Relaxed surfaces of HfSe5 (Cmcm)

Miller indices refer to the conventional cell with roughly a = 3.7 Å, b = 14.5 Å, c = 12.4 Å. A slab's termination, or an adsorbate's site, needn't be the most stable one. Unless it was free, the lattice is the bulk crystal's, which may come from another functional.

A (010) slab (2 Hf and 10 Se atoms), relaxed in RPBE:
12
Lattice="3.6846 0 0 0 12.3568 0 0 0 20.242" pbc="T T F"
Se 0 8.066 7.409
Se 0 10.47 7.409
Hf 1.842 9.268 9.041
Se 1.842 3.089 9.15
Se 0 0.776 9.685
Se 0 5.402 9.685
Se 1.842 6.954 10.557
Se 1.842 11.581 10.557
Se 0 9.268 11.092
Hf 0 3.089 11.201
Se 1.842 1.887 12.832
Se 1.842 4.291 12.832

A (010) slab with N added as an adsorbate (4 Hf, 1 N and 20 Se atoms, net moment 0.7 μB), relaxed in RPBE with the first 12 atoms held:
25
Lattice="7.3692 0 0 0 12.3568 0 0 0 20.242" pbc="T T F"
Se 0 8.066 6.159
Se 3.685 8.066 6.159
Se 0 10.47 6.159
Se 3.685 10.47 6.159
Hf 1.842 9.268 7.791
Hf 5.527 9.268 7.791
Se 1.842 3.089 7.9
Se 5.527 3.089 7.9
Se 0 0.776 8.435
Se 3.685 0.776 8.435
Se 0 5.402 8.435
Se 3.685 5.402 8.435
Se 1.842 6.964 9.316
Se 5.52 6.982 9.28
Se 1.841 11.569 9.317
Se 5.522 11.553 9.281
Se 0.002 9.271 9.846
Se 3.684 9.264 9.845
Hf 7.356 3.091 9.998
Hf 3.745 3.091 10.068
Se 5.571 1.561 11.476
Se 5.573 4.619 11.477
Se 1.817 1.903 11.636
Se 1.818 4.294 11.63
N 4.701 3.09 12.198

A (010) slab with N added as an adsorbate (4 Hf, 1 N and 20 Se atoms), relaxed in RPBE with the first 12 atoms held:
25
Lattice="7.3692 0 0 0 12.3568 0 0 0 20.242" pbc="T T F"
Se 0 8.066 6.159
Se 3.685 8.066 6.159
Se 0 10.47 6.159
Se 3.685 10.47 6.159
Hf 1.842 9.268 7.791
Hf 5.527 9.268 7.791
Se 1.842 3.089 7.9
Se 5.527 3.089 7.9
Se 0 0.776 8.435
Se 3.685 0.776 8.435
Se 0 5.402 8.435
Se 3.685 5.402 8.435
Se 1.843 11.644 9.243
Se 5.525 6.938 9.312
Se 5.527 11.414 9.414
N 1.84 8.136 9.529
Hf 3.687 3.045 9.942
Hf 7.367 3.045 9.942
Se 3.805 9.54 9.898
Se 7.249 9.542 9.899
Se 1.838 6.476 9.965
Se 1.842 1.654 11.441
Se 5.527 4.302 11.543
Se 5.527 1.898 11.618
Se 1.843 4.031 11.767
